Relaxed structures from a DFT study of interstitial H at the 1/2⟨111⟩ screw dislocation in Mo (Im-3m)

They can include metastable forms and reference structures, such as a clean host or a free molecule. Learned potentials proposed many of the starting structures, and made any amorphous part.

The defect in the dipole's cell (HMo693), relaxed in PBEsol with the first 492 atoms held:
694
Lattice="26.8772 -24.396 1.3538 26.8772 24.396 -1.3538 0 0 8.1315" pbc="T T T"
Mo 27.551 21.079 -1.038
Mo 37.763 12.198 -0.619
Mo 14.741 12.197 -0.55
Mo 18.612 9.994 -0.378
Mo 33.944 9.976 -0.445
Mo 18.611 14.401 -0.379
Mo 33.944 14.419 -0.445
Mo 18.619 5.584 -0.28
Mo 22.465 7.778 -0.258
Mo 30.125 7.75 -0.296
Mo 26.304 9.98 -0.275
Mo 22.466 12.197 -0.3
Mo 30.128 12.197 -0.337
Mo 26.304 14.414 -0.275
Mo 22.464 16.616 -0.258
Mo 30.125 16.645 -0.294
Mo 26.291 5.543 -0.197
Mo 26.291 18.851 -0.195
Mo 30.104 21.093 -0.162
Mo 18.591 1.157 -0.052
Mo 9.552 3.385 -0.087
Mo 22.445 3.35 -0.132
Mo 26.25 1.105 -0.048
Mo 26.25 23.29 -0.046
Mo 9.573 7.785 0.066
Mo 18.54 -3.298 0.217
Mo 14.756 -1.093 0.219
Mo 13.46 5.582 0.335
Mo 13.452 9.99 0.295
Mo 36.489 9.981 0.348
Mo 36.489 14.414 0.348
Mo 4.481 -1.073 0.375
Mo 50.574 -1.123 0.409
Mo 14.707 -5.544 0.492
Mo 8.275 1.167 0.533
Mo 17.328 7.789 0.514
Mo 17.321 12.197 0.467
Mo 32.672 12.197 0.495
Mo 32.671 16.646 0.538
Mo 4.43 3.369 0.609
Mo 21.183 9.991 0.593
Mo 28.854 9.975 0.601
Mo 25.027 12.197 0.622
Mo 21.183 14.403 0.593
Mo 28.854 14.42 0.602
Mo 10.887 -7.77 0.749
Mo 13.476 1.164 0.683
Mo 17.332 3.379 0.684
Mo 28.844 5.531 0.683
Mo 21.181 5.573 0.682
Mo 25.023 7.767 0.661
Mo 25.022 16.627 0.661
Mo 28.843 18.864 0.685
Mo 10.882 -3.336 0.824
Mo 24.998 3.333 0.777
Mo 8.274 5.585 0.841
Mo 24.997 21.062 0.779
Mo 24.946 -1.106 0.948
Mo 21.143 1.14 0.86
Mo 7.066 -5.528 0.996
Mo 28.752 -3.35 1.032
Mo 17.288 -1.068 1.019
Mo 24.905 -18.852 1.096
Mo 24.905 -5.544 1.097
Mo 21.092 -3.304 1.065
Mo 12.16 3.405 1.129
Mo 12.16 7.783 1.13
Mo 32.578 -18.811 1.182
Mo 21.071 -16.646 1.194
Mo 28.732 -16.617 1.158
Mo 24.893 -14.415 1.175
Mo 21.069 -12.198 1.237
Mo 28.731 -12.198 1.2
Mo 24.893 -9.98 1.175
Mo 21.071 -7.75 1.196
Mo 28.732 -7.779 1.159
Mo 7.031 -1.067 1.238
Mo 17.253 -14.42 1.345
Mo 32.585 -14.402 1.279
Mo 17.252 -9.977 1.346
Mo 32.585 -9.994 1.279
Mo 17.254 -5.528 1.26
Mo 16.033 9.992 1.327
Mo 35.216 12.198 1.302
Mo 35.217 16.638 1.335
Mo 36.455 -12.198 1.45
Mo 13.438 -3.337 1.432
Mo 3.176 1.141 1.397
Mo 16.046 5.584 1.418
Mo 31.4 9.973 1.448
Mo 31.4 14.422 1.449
Mo 13.434 -12.198 1.52
Mo 13.433 -7.771 1.506
Mo 19.9 7.787 1.502
Mo 23.747 9.985 1.53
Mo 19.897 12.197 1.456
Mo 27.58 12.197 1.513
Mo 23.747 14.409 1.53
Mo 31.394 18.871 1.538
Mo 10.846 1.166 1.581
Mo 6.988 3.379 1.576
Mo 19.891 3.368 1.649
Mo 23.737 5.558 1.61
Mo 27.576 7.757 1.552
Mo 27.576 16.637 1.553
Mo 23.736 18.836 1.611
Mo 16.045 1.166 1.726
Mo 27.551 3.316 1.671
Mo 27.551 21.079 1.672
Mo 27.5 -23.273 1.845
Mo 9.613 -5.544 1.763
Mo 27.5 -1.123 1.845
Mo 23.697 1.122 1.766
Mo 23.645 -21.079 1.938
Mo 23.645 -3.317 1.94
Mo 19.838 -1.074 1.882
Mo 10.861 5.582 1.923
Mo 27.46 -18.837 2
Mo 27.46 -5.559 2.001
Mo 5.78 -3.297 2.04
Mo 9.564 -1.092 2.039
Mo 23.621 -16.638 2.058
Mo 31.297 -16.608 2.109
Mo 27.449 -14.409 2.081
Mo 23.616 -12.198 2.098
Mo 27.449 -9.986 2.081
Mo 23.62 -7.758 2.059
Mo 19.802 -5.525 2.075
Mo 15.989 -3.308 2.129
Mo 37.763 12.198 2.091
Mo 19.796 -14.423 2.162
Mo 31.3 -12.198 2.155
Mo 19.796 -9.974 2.163
Mo 1.927 -1.089 2.201
Mo 14.747 7.785 2.193
Mo 14.741 12.197 2.161
Mo 35.164 -14.403 2.285
Mo 15.981 -12.198 2.309
Mo 15.98 -7.759 2.277
Mo 51.823 1.105 2.303
Mo 5.729 1.157 2.31
Mo 14.768 3.384 2.347
Mo 18.612 9.994 2.332
Mo 33.944 9.976 2.265
Mo 18.611 14.401 2.332
Mo 33.944 14.419 2.266
Mo 18.619 5.584 2.431
Mo 30.125 7.75 2.415
Mo 26.304 9.98 2.436
Mo 22.466 12.197 2.411
Mo 30.128 12.197 2.373
Mo 26.304 14.414 2.436
Mo 30.125 16.645 2.417
Mo 39.037 -12.198 2.483
Mo 12.16 -9.986 2.483
Mo 12.16 -5.555 2.483
Mo 12.159 -1.109 2.486
Mo 26.291 5.543 2.514
Mo 22.465 7.778 2.452
Mo 22.464 16.616 2.452
Mo 26.291 18.851 2.515
Mo 30.104 21.093 2.549
Mo 9.552 3.385 2.624
Mo 22.445 3.35 2.579
Mo 26.25 1.105 2.663
Mo 18.591 1.157 2.659
Mo 26.25 23.29 2.665
Mo 26.199 -21.062 2.832
Mo 8.331 -3.307 2.838
Mo 26.198 -3.333 2.834
Mo 22.392 -1.089 2.766
Mo 9.573 7.785 2.777
Mo 22.353 -18.865 2.926
Mo 30.016 -18.822 2.929
Mo 26.174 -16.628 2.949
Mo 26.174 -7.768 2.95
Mo 22.352 -5.531 2.928
Mo 18.54 -3.298 2.928
Mo 14.756 -1.093 2.93
Mo 22.342 -14.42 3.009
Mo 30.013 -14.404 3.018
Mo 26.17 -12.198 2.989
Mo 22.342 -9.975 3.01
Mo 30.013 -9.992 3.018
Mo 13.46 5.582 3.046
Mo 13.452 9.99 3.005
Mo 33.869 -16.606 3.099
Mo 18.525 -12.198 3.116
Mo 33.875 -12.198 3.144
Mo 18.525 -7.75 3.074
Mo 4.481 -1.073 3.086
Mo 50.574 -1.123 3.12
Mo 36.489 9.981 3.058
Mo 36.489 14.414 3.059
Mo 14.707 -5.544 3.203
Mo 8.275 1.167 3.243
Mo 17.328 7.789 3.224
Mo 17.321 12.197 3.178
Mo 32.672 12.197 3.205
Mo 32.671 16.646 3.249
Mo 37.745 -14.406 3.317
Mo 14.708 -9.982 3.263
Mo 4.43 3.369 3.32
Mo 21.183 9.991 3.303
Mo 28.854 9.975 3.312
Mo 25.027 12.197 3.332
Mo 21.183 14.403 3.303
Mo 28.854 14.42 3.313
Mo 13.476 1.164 3.394
Mo 17.332 3.379 3.394
Mo 28.844 5.531 3.393
Mo 21.181 5.573 3.393
Mo 25.023 7.767 3.371
Mo 25.022 16.627 3.372
Mo 28.844 18.864 3.396
Mo 10.887 -7.77 3.459
Mo 10.882 -3.336 3.535
Mo 24.998 3.333 3.488
Mo 24.997 21.062 3.489
Mo 21.143 1.14 3.571
Mo 8.274 5.585 3.552
Mo 28.753 -21.045 3.743
Mo 7.066 -5.528 3.707
Mo 28.752 -3.35 3.743
Mo 17.288 -1.068 3.73
Mo 24.946 -1.106 3.658
Mo 24.905 -18.852 3.806
Mo 24.905 -5.544 3.808
Mo 21.092 -3.304 3.775
Mo 12.16 3.405 3.839
Mo 12.16 7.783 3.84
Mo 32.578 -18.811 3.893
Mo 21.071 -16.646 3.905
Mo 28.732 -16.617 3.869
Mo 24.893 -14.415 3.885
Mo 21.069 -12.198 3.948
Mo 28.731 -12.198 3.911
Mo 24.893 -9.98 3.886
Mo 21.071 -7.75 3.906
Mo 28.732 -7.779 3.869
Mo 7.031 -1.067 3.949
Mo 32.585 -14.402 3.989
Mo 32.585 -9.994 3.989
Mo 17.254 -5.528 3.97
Mo 16.033 9.992 4.037
Mo 35.216 12.198 4.013
Mo 35.217 16.638 4.045
Mo 17.253 -14.42 4.055
Mo 17.253 -9.977 4.056
Mo 13.438 -3.337 4.143
Mo 3.176 1.141 4.108
Mo 16.046 5.584 4.129
Mo 13.434 -12.198 4.23
Mo 36.455 -12.198 4.161
Mo 13.433 -7.771 4.217
Mo 19.9 7.787 4.213
Mo 23.747 9.985 4.24
Mo 31.4 9.973 4.158
Mo 19.897 12.197 4.166
Mo 27.58 12.197 4.223
Mo 23.747 14.409 4.24
Mo 31.4 14.422 4.159
Mo 31.394 18.871 4.248
Mo 10.846 1.166 4.292
Mo 6.988 3.379 4.286
Mo 23.737 5.558 4.321
Mo 27.576 7.757 4.262
Mo 27.576 16.637 4.264
Mo 23.736 18.836 4.321
Mo 16.045 1.166 4.437
Mo 27.551 3.316 4.381
Mo 19.891 3.368 4.359
Mo 27.551 21.079 4.383
Mo 9.613 -5.544 4.473
Mo 23.697 1.122 4.476
Mo 27.5 -23.273 4.556
Mo 23.645 -21.079 4.649
Mo 19.838 -1.074 4.593
Mo 27.5 -1.123 4.556
Mo 10.861 5.582 4.634
Mo 27.46 -18.837 4.71
Mo 27.46 -5.559 4.711
Mo 23.645 -3.317 4.651
Mo 9.564 -1.092 4.749
Mo 23.621 -16.638 4.768
Mo 31.297 -16.608 4.82
Mo 27.449 -14.409 4.792
Mo 23.616 -12.198 4.809
Mo 27.449 -9.986 4.792
Mo 23.62 -7.758 4.77
Mo 19.802 -5.525 4.785
Mo 5.78 -3.298 4.751
Mo 15.989 -3.308 4.839
Mo 37.763 12.198 4.802
Mo 19.796 -14.423 4.873
Mo 31.3 -12.198 4.865
Mo 19.796 -9.974 4.874
Mo 1.927 -1.089 4.911
Mo 14.747 7.785 4.903
Mo 14.741 12.197 4.871
Mo 35.164 -14.403 4.996
Mo 15.981 -12.198 5.019
Mo 15.98 -7.759 4.987
Mo 51.823 1.105 5.013
Mo 5.729 1.157 5.021
Mo 18.612 9.994 5.043
Mo 33.944 9.976 4.976
Mo 18.611 14.401 5.042
Mo 33.944 14.419 4.976
Mo 14.768 3.384 5.058
Mo 18.619 5.584 5.141
Mo 30.125 7.75 5.125
Mo 26.304 9.98 5.146
Mo 22.466 12.197 5.121
Mo 30.128 12.197 5.084
Mo 26.304 14.414 5.146
Mo 30.125 16.645 5.127
Mo 39.037 -12.198 5.193
Mo 12.16 -9.986 5.193
Mo 12.16 -5.555 5.193
Mo 12.159 -1.109 5.196
Mo 26.291 5.543 5.224
Mo 22.465 7.778 5.163
Mo 22.464 16.616 5.163
Mo 26.291 18.851 5.226
Mo 9.552 3.385 5.334
Mo 22.445 3.35 5.289
Mo 30.104 21.093 5.259
Mo 26.25 1.105 5.373
Mo 18.591 1.157 5.369
Mo 26.25 23.29 5.375
Mo 26.199 -21.062 5.543
Mo 8.331 -3.307 5.549
Mo 26.198 -3.333 5.544
Mo 22.392 -1.089 5.476
Mo 9.573 7.785 5.487
Mo 22.353 -18.865 5.636
Mo 30.016 -18.822 5.64
Mo 22.352 -5.531 5.639
Mo 18.54 -3.298 5.638
Mo 14.756 -1.093 5.64
Mo 26.174 -16.628 5.66
Mo 22.342 -14.42 5.719
Mo 30.013 -14.404 5.729
Mo 26.17 -12.198 5.7
Mo 22.342 -9.975 5.72
Mo 30.013 -9.992 5.729
Mo 26.174 -7.768 5.661
Mo 13.452 9.99 5.716
Mo 33.869 -16.606 5.809
Mo 18.525 -12.198 5.827
Mo 18.525 -7.75 5.785
Mo 4.481 -1.073 5.796
Mo 50.574 -1.123 5.83
Mo 13.46 5.582 5.756
Mo 36.489 9.981 5.769
Mo 36.489 14.414 5.769
Mo 33.875 -12.198 5.854
Mo 14.707 -5.544 5.913
Mo 17.328 7.789 5.935
Mo 17.321 12.197 5.888
Mo 32.672 12.197 5.916
Mo 37.745 -14.406 6.027
Mo 14.708 -9.982 5.973
Mo 8.275 1.167 5.954
Mo 4.43 3.369 6.03
Mo 21.183 9.991 6.014
Mo 28.854 9.975 6.022
Mo 25.027 12.197 6.043
Mo 21.183 14.403 6.014
Mo 28.854 14.42 6.024
Mo 32.671 16.646 5.96
Mo 13.476 1.164 6.105
Mo 17.332 3.379 6.105
Mo 28.844 5.531 6.104
Mo 21.181 5.573 6.103
Mo 25.023 7.767 6.082
Mo 25.022 16.627 6.083
Mo 28.844 18.864 6.107
Mo 10.887 -7.77 6.17
Mo 10.882 -3.336 6.245
Mo 24.998 3.333 6.198
Mo 24.997 21.062 6.2
Mo 21.143 1.14 6.281
Mo 8.274 5.585 6.262
Mo 7.066 -5.528 6.417
Mo 17.288 -1.068 6.44
Mo 24.946 -1.106 6.369
Mo 28.753 -21.045 6.454
Mo 24.905 -18.852 6.517
Mo 24.905 -5.544 6.518
Mo 28.752 -3.35 6.453
Mo 21.092 -3.304 6.486
Mo 32.578 -18.811 6.603
Mo 21.071 -16.646 6.615
Mo 28.732 -16.617 6.579
Mo 24.893 -14.415 6.596
Mo 28.731 -12.198 6.621
Mo 24.893 -9.98 6.596
Mo 21.071 -7.75 6.617
Mo 28.732 -7.779 6.58
Mo 12.16 3.405 6.55
Mo 12.16 7.783 6.551
Mo 32.585 -14.402 6.7
Mo 21.069 -12.198 6.658
Mo 32.585 -9.994 6.7
Mo 17.254 -5.528 6.681
Mo 7.031 -1.067 6.659
Mo 16.033 9.992 6.748
Mo 35.216 12.198 6.724
Mo 17.253 -14.42 6.766
Mo 17.253 -9.977 6.767
Mo 3.176 1.141 6.819
Mo 16.046 5.584 6.839
Mo 35.217 16.638 6.756
Mo 13.434 -12.198 6.941
Mo 36.455 -12.198 6.871
Mo 13.433 -7.771 6.927
Mo 13.438 -3.337 6.854
Mo 19.9 7.787 6.924
Mo 31.4 9.973 6.869
Mo 19.897 12.197 6.877
Mo 27.58 12.197 6.934
Mo 31.4 14.422 6.87
Mo 10.846 1.166 7.003
Mo 6.988 3.379 6.997
Mo 23.737 5.558 7.032
Mo 27.576 7.757 6.973
Mo 23.747 9.985 6.951
Mo 23.747 14.409 6.951
Mo 27.576 16.637 6.974
Mo 23.736 18.836 7.032
Mo 31.394 18.871 6.959
Mo 16.045 1.166 7.148
Mo 27.551 3.316 7.092
Mo 19.891 3.368 7.07
Mo 9.613 -5.544 7.184
Mo 23.697 1.122 7.187
Mo 27.5 -23.273 7.266
Mo 19.838 -1.074 7.304
Mo 27.5 -1.123 7.266
Mo 10.861 5.582 7.345
Mo 23.645 -21.079 7.359
Mo 27.46 -18.837 7.421
Mo 27.46 -5.559 7.421
Mo 23.645 -3.317 7.361
Mo 23.621 -16.638 7.479
Mo 31.297 -16.608 7.53
Mo 27.449 -14.409 7.502
Mo 23.616 -12.198 7.519
Mo 27.449 -9.986 7.502
Mo 23.62 -7.758 7.48
Mo 19.802 -5.525 7.496
Mo 5.78 -3.297 7.462
Mo 15.989 -3.308 7.55
Mo 9.564 -1.092 7.46
Mo 19.796 -14.423 7.583
Mo 31.3 -12.198 7.575
Mo 19.796 -9.974 7.584
Mo 1.927 -1.089 7.622
Mo 14.747 7.785 7.614
Mo 35.164 -14.403 7.705
Mo 15.981 -12.198 7.729
Mo 15.98 -7.759 7.698
Mo 51.823 1.105 7.724
Mo 5.729 1.157 7.732
Mo 14.768 3.384 7.769
Mo 39.037 -12.198 7.903
Mo 12.16 -9.986 7.904
Mo 12.16 -5.555 7.904
Mo 12.159 -1.109 7.907
Mo 22.392 -1.089 8.187
Mo 26.199 -21.062 8.253
Mo 22.353 -18.865 8.346
Mo 22.352 -5.531 8.349
Mo 8.33 -3.307 8.26
Mo 26.198 -3.333 8.254
Mo 30.016 -18.822 8.35
Mo 26.174 -16.628 8.37
Mo 22.342 -14.42 8.429
Mo 30.013 -14.404 8.439
Mo 26.17 -12.198 8.41
Mo 22.342 -9.975 8.43
Mo 30.013 -9.992 8.439
Mo 26.174 -7.768 8.371
Mo 33.869 -16.606 8.519
Mo 18.525 -12.198 8.537
Mo 18.525 -7.75 8.495
Mo 33.875 -12.198 8.564
Mo 37.745 -14.406 8.737
Mo 14.708 -9.982 8.684
Mo 28.753 -21.045 9.164
Mo 30.104 3.304 -0.164
Mo 44.131 5.528 -0.095
Mo 40.317 3.342 0.078
Mo 33.86 -3.381 0.215
Mo 37.662 -1.177 0.189
Mo 40.31 7.772 0.153
Mo 46.769 -3.37 0.291
Mo 42.923 -1.166 0.368
Mo 36.489 5.547 0.41
Mo 46.716 1.073 0.526
Mo 32.671 7.75 0.537
Mo 37.745 -9.992 0.604
Mo 37.733 -5.588 0.562
H 39.34 -0.591 0.676
Mo 36.432 1.096 0.681
Mo 32.654 3.299 0.683
Mo 46.681 5.525 0.72
Mo 21.182 18.82 0.681
Mo 41.624 -7.787 0.833
Mo 28.804 1.089 0.845
Mo 42.869 3.313 0.775
Mo 42.857 7.759 0.924
Mo 41.643 -3.387 0.984
Mo 32.602 -1.158 0.95
Mo 45.497 -5.586 1.071
Mo 39.036 5.558 1.13
Mo 39.037 9.987 1.129
Mo 32.576 -5.586 1.179
Mo 49.322 -3.352 1.221
Mo 39.017 1.161 1.158
Mo 36.424 -3.39 1.262
Mo 45.472 -1.158 1.301
Mo 35.215 7.759 1.334
Mo 16.033 14.402 1.326
Mo 36.449 -7.786 1.417
Mo 49.27 1.088 1.41
Mo 35.204 3.31 1.483
Mo 31.394 5.525 1.536
Mo 19.9 16.607 1.502
Mo 40.328 -9.991 1.647
Mo 41.648 1.116 1.589
Mo 45.42 3.299 1.572
Mo 40.336 -5.584 1.684
Mo 31.357 1.074 1.728
Mo 41.584 5.547 1.85
Mo 44.205 -7.792 1.866
Mo 35.145 -1.169 1.887
Mo 41.585 9.982 1.909
Mo 31.304 -3.369 1.961
Mo 44.211 -3.38 2.035
Mo 31.296 -7.788 2.108
Mo 40.415 -1.147 2.11
Mo 37.763 7.772 2.106
Mo 35.147 -5.588 2.191
Mo 48.023 -1.142 2.213
Mo 37.753 3.344 2.183
Mo 35.163 -9.994 2.283
Mo 44.172 1.07 2.376
Mo 47.971 3.303 2.419
Mo 33.941 5.528 2.352
Mo 39.036 -7.785 2.479
Mo 39.042 -3.401 2.473
Mo 30.104 3.304 2.546
Mo 33.907 1.068 2.591
Mo 44.132 5.53 2.617
Mo 42.924 -5.588 2.766
Mo 30.052 -1.141 2.75
Mo 40.318 3.35 2.798
Mo 30.015 -5.575 2.928
Mo 33.861 -3.381 2.926
Mo 37.72 -1.177 2.94
Mo 40.31 7.772 2.863
Mo 46.769 -3.37 3.001
Mo 18.526 -16.646 3.073
Mo 33.867 -7.791 3.095
Mo 42.934 -1.167 3.08
Mo 36.486 5.549 3.122
Mo 46.718 1.074 3.236
Mo 32.671 7.75 3.248
Mo 37.744 -9.992 3.315
Mo 37.736 -5.583 3.271
Mo 36.441 1.088 3.39
Mo 32.655 3.298 3.394
Mo 46.681 5.525 3.43
Mo 21.181 18.82 3.392
Mo 41.624 -7.788 3.542
Mo 42.868 3.312 3.488
Mo 28.804 1.088 3.556
Mo 42.857 7.759 3.634
Mo 41.654 -3.397 3.702
Mo 32.603 -1.157 3.662
Mo 45.498 -5.587 3.781
Mo 39.035 1.116 3.848
Mo 39.035 5.557 3.842
Mo 39.037 9.987 3.839
Mo 32.575 -5.586 3.889
Mo 49.322 -3.351 3.932
Mo 36.428 -3.388 3.969
Mo 45.477 -1.158 4.012
Mo 35.217 7.758 4.044
Mo 16.033 14.402 4.036
Mo 36.449 -7.788 4.127
Mo 49.27 1.088 4.121
Mo 35.207 3.308 4.193
Mo 31.394 5.525 4.246
Mo 19.9 16.607 4.212
Mo 41.636 1.094 4.29
Mo 45.418 3.298 4.283
Mo 40.328 -9.991 4.358
Mo 40.337 -5.585 4.394
Mo 31.357 1.074 4.438
Mo 44.205 -7.791 4.576
Mo 35.147 -1.166 4.593
Mo 41.585 5.548 4.562
Mo 41.585 9.982 4.62
Mo 31.304 -3.37 4.671
Mo 44.215 -3.383 4.745
Mo 40.359 -1.171 4.74
Mo 31.296 -7.788 4.818
Mo 37.764 7.772 4.817
Mo 35.147 -5.589 4.9
Mo 48.021 -1.142 4.924
Mo 37.756 3.339 4.892
Mo 35.163 -9.994 4.993
Mo 44.169 1.067 5.086
Mo 47.97 3.303 5.13
Mo 33.942 5.528 5.063
Mo 39.036 -7.785 5.19
Mo 39.035 -3.409 5.184
Mo 33.907 1.067 5.301
Mo 30.104 3.304 5.257
Mo 44.132 5.529 5.327
Mo 42.927 -5.594 5.478
Mo 30.053 -1.141 5.462
Mo 40.317 3.337 5.504
Mo 30.015 -5.575 5.639
Mo 33.861 -3.38 5.635
Mo 37.712 -1.168 5.629
Mo 40.31 7.772 5.574
Mo 46.77 -3.371 5.713
Mo 18.525 -16.646 5.784
Mo 33.868 -7.791 5.806
Mo 42.936 -1.17 5.782
Mo 36.489 5.546 5.83
Mo 46.717 1.073 5.948
Mo 37.745 -9.991 6.025
Mo 37.734 -5.586 5.981
Mo 32.671 7.75 5.958
Mo 36.444 1.093 6.103
Mo 32.655 3.298 6.104
Mo 46.681 5.525 6.141
Mo 21.182 18.82 6.103
Mo 42.867 3.308 6.198
Mo 41.624 -7.788 6.254
Mo 28.804 1.088 6.266
Mo 42.857 7.76 6.345
Mo 41.65 -3.396 6.404
Mo 32.599 -1.157 6.37
Mo 45.497 -5.587 6.493
Mo 39.046 1.115 6.538
Mo 39.037 9.987 6.55
Mo 32.576 -5.586 6.6
Mo 49.322 -3.351 6.642
Mo 39.036 5.558 6.55
Mo 36.418 -3.395 6.674
Mo 45.471 -1.158 6.725
Mo 16.033 14.402 6.747
Mo 36.448 -7.787 6.837
Mo 49.27 1.088 6.831
Mo 35.216 7.759 6.756
Mo 35.206 3.308 6.903
Mo 19.9 16.607 6.923
Mo 41.632 1.084 7
Mo 45.418 3.298 6.994
Mo 31.393 5.525 6.957
Mo 40.329 -9.992 7.068
Mo 40.336 -5.589 7.105
Mo 31.356 1.074 7.149
Mo 44.206 -7.793 7.287
Mo 35.141 -1.165 7.301
Mo 41.584 5.548 7.271
Mo 41.585 9.982 7.33
Mo 31.304 -3.37 7.382
Mo 40.365 -1.23 7.369
Mo 31.296 -7.788 7.529
Mo 44.21 -3.381 7.455
Mo 37.763 7.772 7.527
Mo 35.147 -5.588 7.612
Mo 48.022 -1.142 7.635
Mo 37.758 3.343 7.598
Mo 35.163 -9.994 7.704
Mo 44.167 1.068 7.796
Mo 47.97 3.303 7.84
Mo 33.942 5.528 7.772
Mo 39.036 -7.787 7.9
Mo 39.022 -3.431 7.885
Mo 33.903 1.068 8.011
Mo 42.924 -5.589 8.189
Mo 30.052 -1.14 8.172
Mo 30.015 -5.574 8.349
Mo 18.526 -16.646 8.494
Mo 33.868 -7.791 8.516
